Relaxed surfaces of Pd4Pt16Se11As5 (P1)

Miller indices refer to the conventional cell with roughly a = 6.6 Å, b = 9.4 Å, c = 11.1 Å, alpha = 90.0°, beta = 102.6°, gamma = 90.1°. A slab's termination, or an adsorbate's site, needn't be the most stable one. Unless it was free, the lattice is the bulk crystal's, which may come from another functional.

A (001) slab (5 As, 4 Pd, 16 Pt and 11 Se atoms), relaxed in r2SCAN with the first 12 atoms held:
36
Lattice="6.6203 0 0 -0.0219 9.3498 0 0 0 23.5866" pbc="T T F"
As 1.815 0.939 10.587
Se 4.488 2.847 10.578
Se 1.82 5.605 10.628
Se 4.464 7.537 10.602
Pt 6.489 4.19 11.022
Pt 6.507 8.879 11.035
Pt 3.085 1.867 12.509
Pt 3.096 6.572 12.562
As 1.154 3.266 12.95
As 1.159 7.985 12.945
Se 5.135 0.527 12.99
Se 5.133 5.207 13.002
Pt 4.299 2.791 7.249
Pt 4.312 7.408 7.246
Se 6.281 4.175 7.486
Se 6.303 8.796 7.517
As 2.402 6.082 7.592
As 2.435 1.408 7.658
Pt 0.929 2.679 9.047
Pt 3.146 4.299 9.02
Pt 3.155 8.959 9.048
Pd 5.418 1.098 9.088
Pd 5.392 5.787 9.101
Pt 0.925 7.351 9.056
Pt 2 0.363 14.458
Pt 6.418 1.972 14.475
Pd 4.179 3.44 14.452
Pt 1.986 5.022 14.459
Pt 6.421 6.664 14.465
Pd 4.169 8.12 14.456
Se 3.359 1.76 16.046
Se 3.339 6.428 16.037
Se 0.627 3.659 16.092
Se 0.621 8.34 16.093
Pt 5.306 0.374 16.228
Pt 5.297 5.057 16.213

A (10-2) slab (15 As, 12 Pd, 48 Pt and 33 Se atoms), relaxed in r2SCAN with the first 36 atoms held:
108
Lattice="9.3499 0 0 -0.0434 15.3197 0 0 0 27.1056" pbc="T T F"
Se 2.821 12.759 11.849
Se 7.511 12.768 11.823
Se 1.808 5.134 11.856
Se 6.475 5.114 11.871
Pt 4.266 10.725 12.043
Pt 8.958 10.76 12.018
Pt 0.378 3.082 12.057
Pt 5.038 3.082 12.058
As 3.275 1.441 12.499
As 7.994 1.448 12.513
As 1.349 9.13 12.466
As 6.017 9.085 12.479
Pt 0.451 6.845 12.96
Pt 5.122 6.823 12.98
Pt 4.159 14.49 12.953
Pt 8.849 14.519 12.965
Pd 5.805 12.327 13.535
Pd 3.513 4.679 13.563
Pd 8.188 4.678 13.568
Pd 1.116 12.345 13.556
Pt 7.383 10.194 14.14
Pt 1.872 2.492 14.174
Pt 6.577 2.545 14.152
Pt 2.735 10.198 14.15
As 0.947 0.232 14.632
Se 5.613 0.273 14.614
Se 3.701 7.934 14.625
Se 8.389 7.952 14.623
Pt 1.973 6.221 15.096
Pt 6.667 6.233 15.116
Pt 2.641 13.897 15.089
Pt 7.317 13.894 15.088
Se 0.528 4.278 15.282
Se 5.207 4.293 15.28
Se 4.129 11.921 15.258
Se 8.766 11.949 15.262
Se 2.741 8.171 7.143
Se 7.418 8.154 7.139
Se 1.926 0.544 7.16
Se 6.567 0.521 7.162
Pt 4.167 6.147 7.505
Pt 8.832 6.141 7.509
Pt 0.487 13.825 7.514
Pt 5.08 13.819 7.525
As 1.158 4.506 7.833
As 5.837 4.499 7.839
As 3.423 12.14 7.824
As 8.211 12.162 7.897
Pt 0.535 2.187 8.319
Pt 5.207 2.192 8.334
Pt 4.109 9.832 8.304
Pt 8.783 9.865 8.303
Pd 3.578 0.063 8.94
Pd 8.25 0.054 8.921
Pd 1.075 7.72 8.916
Pd 5.764 7.698 8.922
Pt 2.635 5.529 9.518
Pt 7.307 5.524 9.528
Pt 1.96 13.135 9.543
Pt 6.655 13.19 9.5
Se 3.718 3.296 9.929
Se 8.406 3.296 9.93
As 0.914 10.912 9.935
Se 5.584 10.943 9.907
Pt 2.031 1.568 10.444
Pt 2.614 9.235 10.428
Pt 7.29 9.226 10.434
Pt 6.722 1.566 10.458
Se 4.089 7.256 10.652
Se 8.744 7.285 10.651
Se 0.544 14.937 10.655
Se 5.229 14.939 10.659
Se 7.58 2.119 16.442
Se 2.905 2.112 16.461
Se 1.732 9.814 16.457
Se 6.392 9.781 16.476
Pt 4.353 0.07 16.688
Pt 9.027 0.106 16.674
Pt 4.958 7.74 16.708
Pt 0.301 7.761 16.697
As 3.232 6.084 17.191
As 7.964 6.097 17.197
As 6.017 13.729 17.166
As 1.344 13.778 17.15
Pt 4.272 3.857 17.574
Pt 8.965 3.887 17.59
Pt 0.341 11.53 17.571
Pt 5.014 11.499 17.591
Pd 1.206 1.649 18.174
Pd 5.879 1.639 18.163
Pd 3.43 9.318 18.179
Pd 8.101 9.312 18.181
Pt 1.772 7.168 18.797
Pt 6.495 7.184 18.767
Pt 2.788 14.833 18.762
Pt 7.429 14.838 18.764
As 1.13 4.881 19.257
Se 5.696 4.916 19.368
Se 3.583 12.575 19.367
Se 8.258 12.59 19.361
Pt 2.772 3.197 19.581
Pt 7.421 3.223 19.554
Pt 1.869 10.881 19.558
Pt 6.556 10.871 19.575
Se 4.233 1.198 19.939
Se 8.856 1.271 19.926
Se 0.438 8.937 19.946
Se 5.119 8.921 19.937

A (101) slab (15 As, 12 Pd, 48 Pt and 33 Se atoms), relaxed in r2SCAN with the first 36 atoms held:
108
Lattice="9.3499 0 0 0.0032 14.1082 0 0 0 28.6652" pbc="T T F"
Pt 2.66 13.432 12.228
Pt 7.335 13.433 12.225
As 1.352 11.372 12.329
As 6.02 11.356 12.285
Pt 4.174 1.505 12.625
Pt 8.864 1.496 12.655
Se 0.515 3.888 12.838
Se 5.195 3.892 12.853
Pd 3.5 5.636 13.081
Pd 8.175 5.632 13.081
Se 1.796 7.378 13.379
Se 6.463 7.361 13.361
Pt 2.738 9.792 13.545
Pt 7.386 9.802 13.54
As 0.922 14.037 13.835
Pt 4.269 11.938 13.879
Pt 8.961 11.967 13.911
Se 5.588 14.059 13.875
As 3.248 2.164 14.845
Pt 1.96 4.25 14.756
Pt 6.655 4.231 14.769
As 7.967 2.15 14.854
Pt 0.439 6.434 15.183
Pt 5.11 6.412 15.164
Se 4.132 8.846 15.362
Se 8.77 8.844 15.39
Pd 1.119 10.579 15.629
Pd 5.808 10.598 15.609
Se 2.825 12.316 15.886
Se 7.514 12.343 15.893
Pt 1.844 0.591 16.044
Pt 6.549 0.618 16.094
Pt 0.35 2.752 16.44
Pt 5.011 2.752 16.439
Se 3.688 4.875 16.419
Se 8.377 4.879 16.437
As 6.14 1.445 7.322
As 1.455 1.471 7.332
Pt 2.623 3.634 7.361
Pt 7.406 3.566 7.38
Se 0.586 8.085 7.656
Se 5.217 8.1 7.655
Pt 4.129 5.817 7.792
Pt 8.907 5.781 7.819
Pd 3.596 9.873 8.055
Pd 8.306 9.856 8.069
Se 1.848 11.607 8.198
Se 6.555 11.577 8.18
Pt 2.723 13.938 8.495
Pt 7.38 13.912 8.506
Se 5.564 4.182 8.707
Pt 4.28 2.008 8.765
Pt 8.975 1.98 8.821
As 0.863 4.11 8.814
Pt 1.961 8.501 9.644
Pt 6.634 8.482 9.626
As 3.211 6.443 9.868
As 7.914 6.436 9.861
Pt 5.171 10.698 10.049
Pt 0.495 10.711 10.086
Se 4.129 13.059 10.276
Se 8.776 13.058 10.319
Pd 1.09 0.694 10.585
Pd 5.765 0.716 10.552
Se 2.823 2.431 10.805
Se 7.486 2.458 10.806
Pt 1.827 4.833 10.981
Pt 6.515 4.845 10.998
Se 3.696 9.177 11.311
Se 8.366 9.169 11.321
Pt 0.35 7.041 11.36
Pt 5.02 7.04 11.359
Pt 2.631 9.131 17.314
Pt 7.307 9.141 17.317
As 5.988 7.048 17.416
As 1.317 7.063 17.445
Pt 4.136 11.363 17.704
Pt 8.828 11.362 17.73
Se 0.485 13.788 17.916
Se 5.139 13.792 17.916
Pd 3.413 1.425 18.125
Pd 8.096 1.419 18.13
Se 6.405 3.139 18.436
Se 1.739 3.162 18.447
Pt 7.415 5.5 18.644
Pt 2.76 5.493 18.657
As 0.847 9.729 18.831
Se 5.511 9.754 18.881
Pt 4.209 7.662 19
Pt 8.902 7.694 19.031
Pt 1.953 0.096 19.838
Pt 6.627 0.075 19.83
As 3.159 12.047 19.916
As 7.874 12.044 19.912
Pt 0.308 2.216 20.163
Pt 4.986 2.21 20.169
Se 8.838 4.549 20.548
Se 4.207 4.557 20.548
Pd 1.185 6.316 20.609
Pd 5.883 6.339 20.604
Pt 1.774 10.423 20.905
Pt 6.482 10.467 20.944
Se 2.795 8.11 21.044
Se 7.502 8.133 21.074
Pt 0.321 12.642 21.249
Pt 4.98 12.646 21.241
Se 8.326 0.694 21.546
Se 3.653 0.7 21.559
